Relaxed point defects in Ba2FeS4 (P21/m)

Each is one defect in a periodic cell, named by the atoms that it adds and removes. Nearby atoms may have rearranged, and its site needn't be the most stable one. Unless it was free, the lattice is the bulk crystal's, which may come from another functional.

One S vacancy (Ba16Fe8S31, net moment 0.4 μB), relaxed in r2SCAN+rVV10:
55
Lattice="9.1787 -6.4631 0.0004 9.1787 6.4631 0.0004 18.0795 0 12.0115" pbc="T T T"
Fe 6.761 -1.607 0.811
Fe 15.94 -1.624 0.811
S 4.602 -1.629 1.293
S 13.781 -1.603 1.294
S 11.101 1.616 1.291
Ba 10.506 -1.464 1.444
Ba 10.506 4.696 1.444
S 7.821 -3.34 1.552
S 17 0.108 1.553
S 7.699 0.191 1.572
S 7.699 3.04 1.572
Ba 14.02 -4.847 1.926
Ba 14.14 1.616 1.958
S 11.935 -3.296 3.927
S 21.114 0.065 3.928
S 12.012 0.1 4.117
Ba 9.161 1.616 4.086
Ba 18.317 1.616 4.09
S 12.012 3.132 4.117
S 15.283 -4.847 4.842
S 18.031 -1.631 4.819
S 18.031 4.863 4.819
S 15.313 1.616 4.854
Ba 14.757 -1.613 5.014
Ba 14.757 4.845 5.014
Fe 11.067 -1.626 5.07
Fe 20.246 -1.606 5.07
Ba 21.676 1.616 6.849
Fe 16.136 1.616 6.932
Fe 25.321 1.616 6.917
Ba 21.631 -4.847 7.016
S 21.097 -1.569 7.135
S 21.097 4.8 7.135
S 18.352 -4.847 7.266
S 18.354 1.616 7.256
S 24.367 -3.152 7.906
S 15.188 -0.08 7.906
S 24.39 -0.084 7.895
S 24.39 3.316 7.895
Ba 18.071 -1.588 8.024
Ba 27.25 -1.643 8.024
Ba 22.371 -1.609 10.058
Ba 22.371 4.84 10.058
S 28.748 -0.127 10.474
S 28.748 3.358 10.474
Ba 25.933 -4.847 10.631
Ba 25.982 1.616 10.615
S 28.657 -3.11 10.681
S 25.395 -1.603 10.742
S 19.479 -0.122 10.681
S 22.833 1.616 10.738
S 31.888 1.616 10.736
S 25.395 4.834 10.742
Fe 20.691 1.616 10.768
Fe 29.745 1.616 11.221
